Relaxed surfaces of Hf5Sn3Ag (P63/mcm)

Miller indices refer to the conventional cell with roughly a = 8.6 Å, c = 5.9 Å. A slab's termination, or an adsorbate's site, needn't be the most stable one. Unless it was free, the lattice is the bulk crystal's, which may come from another functional.

A (10-10) slab (4 Ag, 20 Hf and 12 Sn atoms), relaxed in r2SCAN with the first 12 atoms held:
36
Lattice="5.859 0 0 0 8.6324 0 0 0 27.8243" pbc="T T F"
Sn 4.394 1.058 12.848
Hf 1.465 1.86 12.848
Ag 0 4.316 12.848
Ag 2.93 4.316 12.848
Hf 4.394 6.773 12.848
Sn 1.465 7.575 12.848
Hf 4.394 3.088 14.976
Hf 1.465 5.544 14.976
Hf 0 0 15.34
Hf 2.93 0 15.34
Sn 1.465 2.687 15.67
Sn 4.394 5.945 15.67
Sn 4.394 1.712 7.611
Sn 1.465 6.921 7.611
Hf 1.465 1.198 7.765
Hf 4.394 7.434 7.765
Hf 0 4.316 8.062
Hf 2.93 4.316 8.062
Sn 1.465 2.75 10.158
Sn 4.394 5.883 10.158
Hf 0 0 10.255
Hf 2.93 0 10.255
Hf 4.394 2.944 10.573
Hf 1.465 5.689 10.573
Sn 4.394 1.639 17.446
Sn 1.465 6.994 17.446
Hf 0 4.316 17.863
Hf 2.93 4.316 17.863
Hf 1.465 1.12 18.282
Hf 4.394 7.512 18.282
Hf 4.394 2.738 20.091
Hf 1.465 5.894 20.091
Sn 1.465 3.018 20.445
Sn 4.394 5.615 20.445
Ag 0 0 20.531
Ag 2.93 0 20.531

A (10-10) slab (4 Ag, 20 Hf and 12 Sn atoms), relaxed in r2SCAN with the first 18 atoms held:
36
Lattice="5.859 0 0 0 8.6324 0 0 0 27.8243" pbc="T T F"
Sn 4.394 1.712 6.361
Sn 1.465 6.921 6.361
Hf 1.465 1.198 6.515
Hf 4.394 7.434 6.515
Hf 0 4.316 6.812
Hf 2.93 4.316 6.812
Sn 1.465 2.75 8.908
Sn 4.394 5.883 8.908
Hf 0 0 9.005
Hf 2.93 0 9.005
Hf 4.394 2.944 9.323
Hf 1.465 5.689 9.323
Sn 4.394 1.058 11.598
Hf 1.465 1.86 11.598
Ag 0 4.316 11.598
Ag 2.93 4.316 11.598
Hf 4.394 6.773 11.598
Sn 1.465 7.575 11.598
Hf 4.394 3.137 13.67
Hf 1.465 5.496 13.67
Hf 0 0 14.058
Hf 2.93 0 14.058
Sn 1.465 2.649 14.488
Sn 4.394 5.984 14.488
Sn 4.394 1.648 16.153
Sn 1.465 6.984 16.153
Hf 0 4.316 16.61
Hf 2.93 4.316 16.61
Hf 1.465 1.093 17.06
Hf 4.394 7.539 17.06
Hf 4.394 2.718 18.819
Hf 1.465 5.914 18.819
Sn 1.465 3.034 19.186
Sn 4.394 5.599 19.186
Ag 0 0 19.305
Ag 2.93 0 19.305

A (10-10) slab (4 Ag, 20 Hf and 12 Sn atoms), relaxed in r2SCAN with the first 18 atoms held:
36
Lattice="5.859 0 0 0 8.6324 0 0 0 27.8243" pbc="T T F"
Ag 0 0 6.044
Ag 2.93 0 6.044
Sn 1.465 3.018 6.129
Sn 4.394 5.615 6.129
Hf 4.394 2.738 6.484
Hf 1.465 5.894 6.484
Hf 1.465 1.12 8.292
Hf 4.394 7.512 8.292
Hf 0 4.316 8.712
Hf 2.93 4.316 8.712
Sn 4.394 1.639 9.128
Sn 1.465 6.994 9.128
Sn 1.465 2.687 10.904
Sn 4.394 5.945 10.904
Hf 0 0 11.234
Hf 2.93 0 11.234
Hf 4.394 3.088 11.598
Hf 1.465 5.544 11.598
Hf 1.465 1.841 13.587
Hf 4.394 6.792 13.587
Sn 4.394 1.07 13.728
Sn 1.465 7.562 13.728
Ag 0 4.316 13.929
Ag 2.93 4.316 13.929
Hf 4.394 2.879 16.065
Hf 1.465 5.753 16.065
Hf 0 0 16.29
Hf 2.93 0 16.29
Sn 1.465 2.758 16.332
Sn 4.394 5.874 16.332
Hf 0 4.316 18.487
Hf 2.93 4.316 18.487
Hf 1.465 1.216 18.751
Hf 4.394 7.417 18.751
Sn 4.394 1.697 18.991
Sn 1.465 6.935 18.991

A (10-10) slab with H2O added as an adsorbate (8 Ag, 2 H, 40 Hf, 1 O and 24 Sn atoms), relaxed in r2SCAN with the first 36 atoms held:
75
Lattice="5.859 8.6324 0 -5.859 8.6324 0 0 0 27.8243" pbc="T T F"
Sn -4.394 6.921 6.361
Sn 1.465 6.921 6.361
Sn -1.465 10.344 6.361
Sn 4.394 10.344 6.361
Hf -1.465 7.434 6.515
Hf 4.394 7.434 6.515
Hf -4.394 9.83 6.515
Hf 1.465 9.83 6.515
Hf -2.93 4.316 6.812
Hf 0 4.316 6.812
Hf 2.93 4.316 6.812
Hf 0 12.949 6.812
Sn 1.465 2.75 8.908
Sn -1.465 5.883 8.908
Sn 1.465 11.382 8.908
Sn -1.465 14.515 8.908
Hf 0 0 9.005
Hf -2.93 8.632 9.005
Hf 0 8.632 9.005
Hf 2.93 8.632 9.005
Hf -1.465 2.944 9.323
Hf 1.465 5.689 9.323
Hf -1.465 11.576 9.323
Hf 1.465 14.321 9.323
Ag -2.93 4.316 11.598
Ag 0 4.316 11.598
Ag 2.93 4.316 11.598
Hf -1.465 6.773 11.598
Hf 4.394 6.773 11.598
Sn -4.394 7.575 11.598
Sn 1.465 7.575 11.598
Sn -1.465 9.69 11.598
Sn 4.394 9.69 11.598
Hf -4.394 10.492 11.598
Hf 1.465 10.492 11.598
Ag 0 12.949 11.598
Hf -1.464 3.139 13.676
Hf 1.464 5.495 13.668
Hf -1.464 11.763 13.67
Hf 1.464 14.129 13.669
Hf -0.002 0.001 14.06
Hf -2.931 8.633 14.058
Hf -0.001 8.634 14.056
Hf 2.93 8.633 14.06
Sn 1.466 2.649 14.491
Sn -1.464 5.984 14.488
Sn 1.463 11.282 14.491
Sn -1.466 14.611 14.48
Sn 1.458 6.981 16.148
Sn -4.394 6.984 16.151
Sn -1.466 10.277 16.159
Sn 4.394 10.29 16.16
Hf -2.93 4.318 16.609
Hf -0.001 4.314 16.61
Hf 2.927 4.321 16.608
Hf -0.002 12.955 16.607
Hf 4.389 7.539 17.037
Hf -1.469 7.531 17.064
Hf -4.41 9.721 17.062
Hf 1.481 9.717 17.058
Hf 1.458 5.924 18.815
Hf -1.47 11.362 18.822
Hf 1.469 14.552 18.816
Hf -1.472 2.632 18.896
Sn 1.445 11.68 19.147
Sn 1.476 3.05 19.16
Sn -1.465 5.567 19.152
Sn -1.467 14.245 19.193
Ag -2.926 8.646 19.307
Ag 2.917 8.563 19.299
Ag -0.005 8.652 19.301
Ag 0.007 17.188 19.29
O -1.448 2.625 21.219
H -0.672 3.143 21.484
H 3.635 11.76 21.511

A (10-10) slab with H2O added as an adsorbate (8 Ag, 2 H, 40 Hf, 1 O and 24 Sn atoms), relaxed in r2SCAN with the first 36 atoms held:
75
Lattice="5.859 8.6324 0 -5.859 8.6324 0 0 0 27.8243" pbc="T T F"
Ag 0 0 6.044
Ag -2.93 8.632 6.044
Ag 0 8.632 6.044
Ag 2.93 8.632 6.044
Sn 1.465 3.018 6.129
Sn -1.465 5.615 6.129
Sn 1.465 11.65 6.129
Sn -1.465 14.247 6.129
Hf -1.465 2.738 6.484
Hf 1.465 5.894 6.484
Hf -1.465 11.37 6.484
Hf 1.465 14.527 6.484
Hf -1.465 7.512 8.292
Hf 4.394 7.512 8.292
Hf -4.394 9.753 8.292
Hf 1.465 9.753 8.292
Hf -2.93 4.316 8.712
Hf 0 4.316 8.712
Hf 2.93 4.316 8.712
Hf 0 12.949 8.712
Sn -4.394 6.994 9.128
Sn 1.465 6.994 9.128
Sn -1.465 10.271 9.128
Sn 4.394 10.271 9.128
Sn 1.465 2.687 10.904
Sn -1.465 5.945 10.904
Sn 1.465 11.319 10.904
Sn -1.465 14.578 10.904
Hf 0 0 11.234
Hf -2.93 8.632 11.234
Hf 0 8.632 11.234
Hf 2.93 8.632 11.234
Hf -1.465 3.088 11.598
Hf 1.465 5.544 11.598
Hf -1.465 11.72 11.598
Hf 1.465 14.177 11.598
Hf -1.464 6.797 13.585
Hf 4.394 6.784 13.601
Hf -4.403 10.47 13.588
Hf 1.468 10.47 13.587
Sn -4.397 7.564 13.727
Sn 1.469 7.564 13.728
Sn -1.467 9.708 13.729
Sn 4.392 9.692 13.729
Ag -2.931 4.319 13.913
Ag 0 4.32 13.913
Ag -2.923 12.936 13.925
Ag -0.006 12.94 13.927
Hf -1.463 2.882 16.043
Hf 1.466 5.741 16.046
Hf 1.464 14.376 16.047
Hf -1.464 11.514 16.073
Sn 1.466 2.754 16.328
Sn -1.463 5.872 16.321
Hf -2.935 8.632 16.282
Hf 0.007 8.634 16.277
Hf 2.939 8.627 16.313
Hf 5.853 8.63 16.304
Sn 1.466 11.39 16.324
Sn -1.463 14.523 16.365
Hf -2.922 4.309 18.477
Hf -0.004 4.306 18.477
Hf -2.931 12.942 18.484
Hf 0.005 12.944 18.486
Hf -1.457 7.425 18.733
Hf 1.435 9.858 18.743
Hf -4.378 9.849 18.75
Sn 1.449 6.936 18.939
Hf 4.422 7.343 18.898
Sn 4.39 10.296 18.909
Sn -4.359 6.93 18.958
Sn -1.47 10.336 19.013
O 4.26 7.541 21.202
H 4.035 8.457 21.419
H 3.511 6.997 21.483

A (10-10) slab with NH3 added as an adsorbate (8 Ag, 3 H, 40 Hf, 1 N and 24 Sn atoms), relaxed in r2SCAN with the first 36 atoms held:
76
Lattice="5.859 8.6324 0 -5.859 8.6324 0 0 0 27.8243" pbc="T T F"
Sn -4.394 6.921 6.361
Sn 1.465 6.921 6.361
Sn -1.465 10.344 6.361
Sn 4.394 10.344 6.361
Hf -1.465 7.434 6.515
Hf 4.394 7.434 6.515
Hf -4.394 9.83 6.515
Hf 1.465 9.83 6.515
Hf -2.93 4.316 6.812
Hf 0 4.316 6.812
Hf 2.93 4.316 6.812
Hf 0 12.949 6.812
Sn 1.465 2.75 8.908
Sn -1.465 5.883 8.908
Sn 1.465 11.382 8.908
Sn -1.465 14.515 8.908
Hf 0 0 9.005
Hf -2.93 8.632 9.005
Hf 0 8.632 9.005
Hf 2.93 8.632 9.005
Hf -1.465 2.944 9.323
Hf 1.465 5.689 9.323
Hf -1.465 11.576 9.323
Hf 1.465 14.321 9.323
Ag -2.93 4.316 11.598
Ag 0 4.316 11.598
Ag 2.93 4.316 11.598
Hf -1.465 6.773 11.598
Hf 4.394 6.773 11.598
Sn -4.394 7.575 11.598
Sn 1.465 7.575 11.598
Sn -1.465 9.69 11.598
Sn 4.394 9.69 11.598
Hf -4.394 10.492 11.598
Hf 1.465 10.492 11.598
Ag 0 12.949 11.598
Hf -1.466 3.137 13.668
Hf 1.465 5.504 13.668
Hf -1.464 11.77 13.668
Hf 1.465 14.127 13.682
Hf -5.857 8.629 14.063
Hf -2.932 8.629 14.063
Hf -0.001 8.63 14.057
Hf 2.931 8.63 14.057
Sn 1.465 2.655 14.472
Sn -1.463 5.982 14.491
Sn 1.465 11.279 14.487
Sn -1.467 14.615 14.491
Sn -1.458 10.282 16.147
Sn 4.388 10.282 16.147
Sn -4.394 6.974 16.178
Sn 1.465 6.99 16.157
Hf 0.001 4.307 16.602
Hf -2.931 12.939 16.602
Hf 0.001 12.945 16.608
Hf 2.929 12.945 16.608
Hf -4.394 9.738 17.021
Hf -1.477 7.547 17.057
Hf 4.407 7.547 17.057
Hf 1.465 9.734 17.07
Hf -1.471 2.708 18.811
Hf 1.465 5.903 18.821
Hf -1.458 11.34 18.811
Hf 1.465 14.634 18.939
Sn -1.446 5.572 19.136
Sn -1.484 14.205 19.136
Sn 1.465 3.017 19.197
Sn 1.465 11.706 19.154
Ag -0.005 0.094 19.278
Ag 0.002 8.61 19.306
Ag 2.927 8.61 19.306
Ag -2.924 8.726 19.278
N 1.465 14.734 21.305
H 1.465 13.776 21.645
H -3.571 6.564 21.676
H 0.642 15.197 21.676

A (10-10) slab with NH3 added as an adsorbate (8 Ag, 3 H, 40 Hf, 1 N and 24 Sn atoms), relaxed in r2SCAN with the first 36 atoms held:
76
Lattice="5.859 8.6324 0 -5.859 8.6324 0 0 0 27.8243" pbc="T T F"
Ag 0 0 6.044
Ag -2.93 8.632 6.044
Ag 0 8.632 6.044
Ag 2.93 8.632 6.044
Sn 1.465 3.018 6.129
Sn -1.465 5.615 6.129
Sn 1.465 11.65 6.129
Sn -1.465 14.247 6.129
Hf -1.465 2.738 6.484
Hf 1.465 5.894 6.484
Hf -1.465 11.37 6.484
Hf 1.465 14.527 6.484
Hf -1.465 7.512 8.292
Hf 4.394 7.512 8.292
Hf -4.394 9.753 8.292
Hf 1.465 9.753 8.292
Hf -2.93 4.316 8.712
Hf 0 4.316 8.712
Hf 2.93 4.316 8.712
Hf 0 12.949 8.712
Sn -4.394 6.994 9.128
Sn 1.465 6.994 9.128
Sn -1.465 10.271 9.128
Sn 4.394 10.271 9.128
Sn 1.465 2.687 10.904
Sn -1.465 5.945 10.904
Sn 1.465 11.319 10.904
Sn -1.465 14.578 10.904
Hf 0 0 11.234
Hf -2.93 8.632 11.234
Hf 0 8.632 11.234
Hf 2.93 8.632 11.234
Hf -1.465 3.088 11.598
Hf 1.465 5.544 11.598
Hf -1.465 11.72 11.598
Hf 1.465 14.177 11.598
Hf -1.465 6.799 13.586
Hf 4.394 6.783 13.601
Hf -4.401 10.469 13.586
Hf 1.472 10.47 13.586
Sn -4.398 7.562 13.728
Sn 1.468 7.562 13.728
Sn -1.465 9.71 13.728
Sn 4.394 9.691 13.727
Ag -2.933 4.325 13.915
Ag 0.001 4.323 13.915
Ag -2.926 12.941 13.93
Ag -0.007 12.939 13.93
Hf -1.467 2.881 16.039
Hf 1.464 5.747 16.056
Hf -1.467 11.515 16.075
Hf 1.46 14.379 16.057
Sn 1.462 2.758 16.322
Sn -1.467 5.87 16.322
Hf -2.938 8.634 16.276
Hf 0.003 8.633 16.276
Hf 2.934 8.632 16.305
Hf 5.85 8.631 16.305
Sn 1.463 11.39 16.323
Sn -1.467 14.527 16.369
Hf -0.009 4.302 18.478
Hf 2.922 4.308 18.484
Hf 0.002 12.939 18.484
Hf 2.933 12.935 18.479
Hf -1.469 7.423 18.732
Hf -4.374 9.852 18.741
Hf 1.436 9.852 18.742
Hf 4.391 7.338 18.916
Sn 4.39 10.286 18.905
Sn -4.372 6.931 18.969
Sn 1.435 6.93 18.97
Sn -1.469 10.334 19.014
N 4.399 7.466 21.268
H 4.397 6.523 21.644
H 3.581 7.949 21.624
H 5.223 7.942 21.619
